Relaxed surfaces of MnCoSi2 (P21)

Miller indices refer to the conventional cell with roughly a = 4.5 Å, b = 4.5 Å, c = 4.5 Å, beta = 90.2°. A slab's termination, or an adsorbate's site, needn't be the most stable one. Unless it was free, the lattice is the bulk crystal's, which may come from another functional.

A (001) slab (6 Co, 6 Mn and 12 Si atoms, net moment 14.5 μB), relaxed in r2SCAN with the first 8 atoms held:
24
Lattice="4.4305 0 0 0 4.4705 0 0 0 26.4585" pbc="T T F"
Mn 0.616 3.795 11.627
Si 2.9 2.82 11.671
Si 0.685 1.488 12.528
Mn 2.831 0.514 12.571
Co 3.803 2.764 13.854
Si 1.515 3.657 13.935
Si 3.73 0.611 14.75
Co 1.588 1.504 14.832
Mn 0.56 3.841 7.097
Si 2.792 2.777 7.251
Si 0.67 1.55 7.972
Mn 2.821 0.548 8.055
Co 3.818 2.814 9.399
Si 1.541 3.698 9.482
Si 3.749 0.647 10.225
Co 1.597 1.533 10.336
Mn 0.593 3.767 16.109
Si 2.865 2.808 16.154
Si 0.629 1.471 16.997
Mn 2.797 0.483 17.073
Co 3.781 2.777 18.315
Si 1.508 3.6 18.582
Co 1.65 1.39 19.123
Si 3.888 0.599 19.228

A (021) slab (12 Co, 12 Mn and 24 Si atoms, net moment 33.5 μB), relaxed in r2SCAN with the first 16 atoms held:
48
Lattice="4.4705 0 0 -0.0809 10.0081 0 0 0 24.8307" pbc="T T F"
Si 0.732 0.986 11.113
Co 1.585 6.095 11.142
Mn 0.554 8.642 11.271
Si 1.569 3.629 11.352
Si 3.738 5.259 11.473
Co 2.886 0.214 11.575
Mn 3.876 2.791 11.689
Si 2.861 7.865 11.732
Co 1.625 2.072 13.128
Si 0.692 6.97 13.099
Mn 0.595 4.619 13.257
Si 1.529 9.614 13.339
Si 3.778 1.236 13.46
Co 2.845 6.199 13.561
Si 2.901 3.842 13.718
Mn 3.835 8.776 13.676
Si 1.195 9.433 6.874
Mn 0.576 6.891 7.122
Si 1.641 1.775 7.201
Co 1.533 4.086 7.291
Si 3.725 3.454 7.401
Mn 3.824 0.695 7.548
Si 2.847 5.89 7.605
Co 2.792 8.186 7.722
Co 1.643 0.179 9.133
Si 0.68 5.059 9.109
Mn 0.586 2.659 9.222
Si 1.506 7.684 9.4
Si 3.739 9.257 9.491
Co 2.845 4.262 9.58
Si 2.912 1.905 9.725
Mn 3.816 6.795 9.684
Si 0.73 2.93 15.105
Co 1.571 8.026 15.099
Mn 0.633 0.578 15.257
Si 1.571 5.614 15.3
Si 3.773 7.205 15.449
Co 2.876 2.15 15.564
Mn 3.899 4.773 15.64
Si 2.845 9.806 15.726
Co 1.681 4.063 17.006
Si 0.743 8.964 17.142
Si 3.873 3.238 17.445
Mn 0.648 6.558 17.368
Co 2.903 8.124 17.379
Si 1.555 1.739 17.451
Si 2.916 5.793 17.742
Mn 3.803 0.753 17.776

A (210) slab (12 Co, 12 Mn and 24 Si atoms, net moment 33 μB), relaxed in r2SCAN with the first 16 atoms held:
48
Lattice="4.4872 0 0 0.0403 9.9248 0 0 0 24.8644" pbc="T T F"
Si 4.113 0.133 11.131
Mn 0.547 5.185 11.157
Mn 4.101 7.702 11.229
Si 0.495 2.707 11.316
Si 2.725 4.33 11.457
Co 1.85 9.268 11.571
Co 2.798 1.884 11.69
Si 1.923 6.952 11.738
Si 4.153 6.102 13.127
Mn 0.547 1.229 13.152
Mn 4.101 3.747 13.224
Si 0.535 8.676 13.311
Si 2.725 0.374 13.453
Co 1.85 5.312 13.566
Si 1.923 2.997 13.733
Co 2.839 7.853 13.686
Mn 0.392 3.125 7.034
Si 4.058 8.181 7.015
Mn 4.066 5.788 7.118
Si 0.576 0.643 7.22
Si 2.587 2.321 7.429
Si 1.88 4.982 7.61
Co 1.729 7.324 7.666
Co 2.816 9.877 7.821
Si 4.038 4.098 9.03
Mn 0.577 9.159 9.149
Mn 4.056 1.731 9.206
Si 0.507 6.671 9.36
Co 1.756 3.341 9.541
Si 2.79 8.258 9.453
Co 2.802 5.828 9.689
Si 1.863 1.025 9.755
Si 4.122 2.14 15.083
Mn 0.577 7.194 15.155
Si 0.573 4.727 15.334
Mn 4.174 9.721 15.261
Co 1.804 1.356 15.539
Si 2.803 6.31 15.464
Co 2.878 3.892 15.714
Si 1.956 8.926 15.718
Mn 0.665 3.168 17.239
Mn 4.295 5.793 17.338
Si 4.311 8.152 17.344
Si 2.902 2.237 17.442
Co 2.039 7.284 17.413
Si 0.649 0.65 17.487
Co 2.923 9.879 17.465
Si 2.11 5.001 17.778

A (010) slab (6 Co, 6 Mn and 12 Si atoms, net moment 15.3 μB), relaxed in r2SCAN with the first 8 atoms held:
24
Lattice="4.4705 0 0 -0.0404 4.487 0 0 0 26.3282" pbc="T T F"
Mn 0.595 0.472 11.571
Si 2.861 4.059 11.639
Co 2.845 1.755 12.542
Si 0.692 2.651 12.469
Mn 3.835 4.015 13.786
Si 1.569 0.428 13.855
Si 3.738 1.836 14.685
Co 1.585 2.732 14.758
Mn 0.507 0.482 7.084
Si 2.72 4.016 7.15
Si 0.704 2.681 7.945
Co 2.848 1.759 8.137
Mn 3.816 3.998 9.348
Si 1.56 0.433 9.418
Si 3.737 1.824 10.257
Co 1.573 2.736 10.324
Mn 0.598 0.473 16.031
Si 2.856 4.058 16.061
Co 2.846 1.758 16.94
Si 0.67 2.68 16.885
Mn 3.795 4.074 18.275
Si 1.558 0.591 18.553
Co 1.604 2.83 18.991
Si 3.839 1.862 19.097

A (100) slab (6 Co, 6 Mn and 12 Si atoms, net moment 14.5 μB), relaxed in r2SCAN:
24
Lattice="4.4305 0 0 0 4.4872 0 0 0 26.4395" pbc="T T F"
Si 0.692 0.69 7.159
Co 1.558 2.873 7.406
Si 3.746 2.656 7.902
Mn 2.857 0.455 8.072
Mn 0.611 4.062 9.339
Si 1.546 1.852 9.49
Co 3.815 1.829 10.34
Si 2.888 4.138 10.332
Co 1.575 2.818 11.587
Si 0.676 0.515 11.689
Si 3.715 2.744 12.501
Mn 2.822 0.579 12.61
Mn 0.607 4.069 13.829
Si 1.5 1.905 13.938
Si 2.891 4.133 14.751
Co 3.79 1.83 14.852
Si 0.673 0.51 16.107
Co 1.599 2.82 16.099
Si 3.762 2.797 16.95
Mn 2.827 0.586 17.101
Mn 0.642 4.194 18.367
Si 1.531 1.992 18.538
Co 3.773 1.776 19.033
Si 2.907 3.958 19.28

A (102) slab (12 Co, 12 Mn and 24 Si atoms, net moment 34 μB), relaxed in r2SCAN:
48
Lattice="4.4305 0 0 0 9.9676 0 0 0 24.9896" pbc="T T F"
Mn 0.65 5.266 7.142
Si 0.666 7.733 7.054
Si 1.663 0.095 7.366
Si 3.742 1.775 7.366
Co 1.569 2.515 7.37
Mn 2.839 6.867 7.481
Si 2.918 4.366 7.59
Co 3.831 9.357 7.912
Si 0.607 3.566 9.131
Co 1.591 8.593 9.24
Mn 0.597 1.207 9.318
Si 1.525 6.173 9.389
Mn 2.805 2.731 9.6
Si 3.744 7.79 9.574
Co 3.781 5.326 9.684
Si 2.858 0.384 9.843
Co 1.573 4.648 11.143
Si 0.684 9.522 11.22
Mn 0.602 7.175 11.355
Si 1.515 2.176 11.46
Si 3.725 3.84 11.535
Mn 2.825 8.703 11.678
Co 3.809 1.336 11.759
Si 2.89 6.378 11.81
Co 1.593 0.624 13.23
Si 0.675 5.549 13.18
Mn 0.61 3.224 13.312
Si 1.51 8.087 13.455
Si 3.731 9.751 13.53
Mn 2.817 4.752 13.634
Si 2.899 2.405 13.769
Co 3.788 7.279 13.847
Si 0.642 1.576 15.146
Co 1.566 6.601 15.306
Si 1.529 4.137 15.415
Mn 0.59 9.196 15.389
Si 3.74 5.754 15.601
Mn 2.812 0.753 15.672
Co 3.807 3.334 15.75
Si 2.822 8.361 15.859
Co 1.616 2.57 17.078
Si 0.703 7.561 17.4
Mn 0.624 5.06 17.509
Si 1.526 0.185 17.624
Si 3.878 1.865 17.623
Co 3.784 9.412 17.619
Mn 2.866 6.661 17.847
Si 2.881 4.194 17.935

A (10-2) slab (12 Co, 12 Mn and 24 Si atoms, net moment 32.3 μB), relaxed in r2SCAN:
48
Lattice="4.4305 0 0 0 10.0399 0 0 0 24.9021" pbc="T T F"
Mn 0.904 6.329 6.952
Si 1.508 1.648 7.241
Si 0.594 8.699 7.33
Co 1.521 3.881 7.523
Si 3.072 7.123 7.511
Si 3.681 4.631 7.57
Mn 2.779 9.674 7.616
Co 3.728 2.326 7.732
Mn 0.568 0.274 9.06
Si 1.475 5.471 9.202
Co 1.607 7.756 9.268
Si 0.647 2.758 9.424
Si 2.868 1.132 9.497
Co 3.77 6.204 9.613
Mn 2.844 3.676 9.771
Si 3.741 8.518 9.762
Si 1.512 9.461 11.068
Mn 0.594 4.316 11.165
Co 1.627 1.758 11.265
Si 0.669 6.765 11.376
Co 3.806 0.169 11.569
Si 2.897 5.219 11.577
Si 3.772 2.493 11.812
Mn 2.821 7.676 11.779
Si 1.557 3.464 13.09
Mn 0.606 8.321 13.123
Si 0.682 0.738 13.326
Co 1.591 5.788 13.333
Si 2.884 9.232 13.526
Co 3.842 4.198 13.637
Mn 2.809 1.641 13.737
Si 3.727 6.536 13.834
Mn 0.628 2.281 15.131
Si 1.526 7.478 15.14
Co 1.555 9.793 15.289
Si 0.652 4.825 15.405
Si 2.862 3.199 15.478
Co 3.822 8.24 15.634
Si 3.691 0.486 15.7
Mn 2.784 5.683 15.842
Co 1.513 3.631 17.17
Si 1.465 1.326 17.332
Mn 0.564 6.323 17.286
Co 3.737 2.075 17.379
Si 0.857 8.874 17.391
Si 2.81 7.298 17.573
Si 3.723 4.309 17.661
Mn 3.119 9.668 17.95

A (101) slab (8 Co, 8 Mn and 16 Si atoms, net moment 22.2 μB), relaxed in r2SCAN:
32
Lattice="4.4305 0 0 0 6.3054 0 0 0 26.5636" pbc="T T F"
Si 1.66 0.349 7.12
Si 0.587 4.553 7.563
Co 3.826 0.116 7.874
Mn 2.779 4.034 8.265
Mn 0.652 2.321 8.423
Si 2.893 1.781 9.216
Co 1.595 6.226 9.411
Si 3.743 5.54 9.947
Si 1.514 3.973 10.295
Co 3.803 3.256 10.811
Si 0.665 1.418 10.928
Mn 2.82 0.796 11.616
Mn 0.607 5.561 11.823
Co 1.583 3.082 12.448
Si 2.893 4.929 12.502
Si 3.734 2.419 13.045
Si 1.518 0.793 13.519
Co 3.798 0.13 14.115
Si 0.678 4.588 14.062
Mn 2.822 3.956 14.74
Mn 0.604 2.416 14.948
Si 2.88 1.794 15.636
Co 1.588 6.261 15.753
Si 3.729 5.544 16.269
Si 1.528 3.978 16.617
Co 3.81 3.291 17.153
Si 0.678 1.431 17.347
Mn 2.868 0.891 18.141
Mn 0.563 5.484 18.298
Co 1.61 3.096 18.69
Si 2.802 4.964 19.001
Si 3.876 2.863 19.444

A (10-1) slab (8 Co, 8 Mn and 16 Si atoms, net moment 20.8 μB), relaxed in r2SCAN:
32
Lattice="4.4305 0 0 0 6.3625 0 0 0 26.5588" pbc="T T F"
Si 0.528 1.968 7.173
Mn 2.76 2.962 7.616
Si 1.584 5.07 7.907
Co 3.798 5.558 8.584
Co 1.613 0.763 8.758
Mn 0.61 3.293 9.233
Si 3.757 1.36 9.266
Si 2.888 3.913 9.88
Si 0.696 5.539 10.329
Si 1.503 1.787 10.899
Mn 2.861 6.244 10.985
Co 3.793 2.348 11.546
Co 1.635 3.954 11.754
Mn 0.616 0.065 12.48
Si 3.784 4.49 12.511
Si 2.912 0.803 13.156
Si 0.697 2.32 13.402
Si 1.569 4.995 14.047
Mn 2.831 3.057 14.079
Co 3.85 5.532 14.804
Co 1.578 0.774 15.013
Mn 0.646 3.241 15.574
Si 3.718 1.335 15.66
Si 2.911 3.946 16.23
Si 0.672 5.572 16.679
Si 1.542 1.763 17.293
Mn 2.825 6.192 17.326
Co 3.828 2.359 17.8
Co 1.583 3.927 17.975
Si 3.799 4.415 18.652
Mn 0.545 0.161 18.943
Si 2.744 1.155 19.386

A (011) slab (8 Co, 8 Mn and 16 Si atoms, net moment 20.6 μB), relaxed in r2SCAN with the first 14 atoms held:
32
Lattice="4.4705 0 0 -0.0404 6.3057 0 0 0 26.4921" pbc="T T F"
Mn 3.916 1.573 10.876
Si 0.732 5.984 10.898
Co 2.886 5.397 11.58
Mn 0.635 3.802 11.789
Co 1.666 1.344 12.469
Si 2.942 3.209 12.471
Si 3.819 0.655 13.047
Si 1.61 5.376 13.445
Mn 3.916 4.686 14.029
Si 0.773 2.791 14.051
Co 2.926 2.205 14.732
Mn 0.676 0.609 14.942
Si 2.982 0.017 15.624
Co 1.666 4.457 15.622
Si 1.345 5.152 6.918
Mn 3.589 4.76 7.617
Si 0.712 2.939 7.728
Mn 0.654 0.667 8.477
Co 2.861 2.326 8.481
Si 2.958 0.137 9.277
Co 1.6 4.575 9.306
Si 3.775 3.834 9.918
Si 1.604 2.282 10.304
Si 3.847 3.789 16.238
Si 1.65 2.206 16.566
Mn 3.972 1.536 17.076
Si 0.813 5.935 17.267
Co 2.996 5.281 17.876
Mn 0.715 3.741 18.319
Co 1.74 1.276 18.644
Si 2.985 3.115 18.806
Si 3.968 0.634 19.237

A (110) slab (8 Co, 8 Mn and 16 Si atoms, net moment 21.6 μB), relaxed in r2SCAN with the first 12 atoms held:
32
Lattice="4.4872 0 0 0.0403 6.2939 0 0 0 26.4867" pbc="T T F"
Si 4.113 2.251 10.928
Co 2.798 4.089 10.903
Co 1.81 1.641 11.595
Mn 4.061 0.048 11.767
Mn 0.547 3.932 12.497
Si 1.923 5.792 12.488
Si 2.725 3.216 13.053
Si 0.495 1.632 13.434
Co 2.798 0.97 14.049
Si 4.153 5.426 14.075
Co 1.85 4.816 14.742
Mn 4.101 3.223 14.914
Si 0.632 1.06 7.009
Si 3.984 5.319 7.626
Co 2.826 0.966 7.873
Mn 4.124 3.087 8.387
Co 1.681 4.863 8.486
Si 1.913 2.665 9.242
Mn 0.51 0.753 9.388
Si 2.71 0.027 9.931
Si 0.489 4.747 10.329
Mn 0.537 0.814 15.637
Si 1.917 2.663 15.656
Si 2.74 0.113 16.229
Si 0.562 4.836 16.586
Co 2.858 4.174 17.148
Si 4.124 2.284 17.254
Co 1.856 1.679 17.844
Mn 4.18 0.111 18.167
Si 2.022 5.831 18.768
Mn 0.577 3.903 18.872
Si 2.819 3.192 19.316

A (012) slab (12 Co, 12 Mn and 24 Si atoms, net moment 31.6 μB), relaxed in r2SCAN with the first 20 atoms held:
48
Lattice="4.4705 0 0 -0.0404 9.9323 0 0 0 27.4097" pbc="T T F"
Co 2.926 2.108 11.369
Co 1.666 4.526 11.497
Mn 3.916 8.191 11.915
Mn 0.676 0.662 12.074
Si 3.819 4.056 12.264
Si 0.773 6.4 12.538
Si 2.982 0.316 12.908
Si 1.65 2.68 13.145
Co 2.926 6.061 13.37
Co 1.666 8.479 13.499
Mn 3.956 2.211 13.917
Mn 0.676 4.614 14.075
Si 3.819 8.009 14.265
Si 0.813 0.421 14.539
Si 2.982 4.269 14.91
Si 1.65 6.632 15.146
Co 2.966 0.081 15.372
Co 1.706 2.499 15.5
Mn 3.956 6.164 15.918
Mn 0.676 8.567 16.077
Si 1.277 0.408 7.005
Mn 3.508 0.229 7.816
Mn 0.57 2.541 8.013
Si 0.725 8.532 8.503
Si 2.855 2.404 8.868
Si 1.663 4.532 9.13
Co 2.894 8.151 9.449
Co 1.611 0.588 9.518
Mn 3.924 4.203 9.889
Mn 0.706 6.631 9.931
Si 3.807 0.135 10.291
Si 0.75 2.446 10.6
Si 3.017 6.236 10.792
Si 1.599 8.696 11.155
Si 3.881 2.095 16.282
Si 0.862 4.427 16.635
Si 2.961 8.167 16.836
Si 1.649 0.655 17.077
Co 3.041 4.043 17.426
Co 1.674 6.451 17.48
Mn 3.97 0.159 17.796
Mn 0.724 2.647 18.288
Si 3.846 6.118 18.313
Si 0.817 8.258 18.662
Si 2.99 2.28 18.972
Co 3.041 8.164 19.138
Co 1.735 0.464 19.338
Si 3.982 0.194 20.166
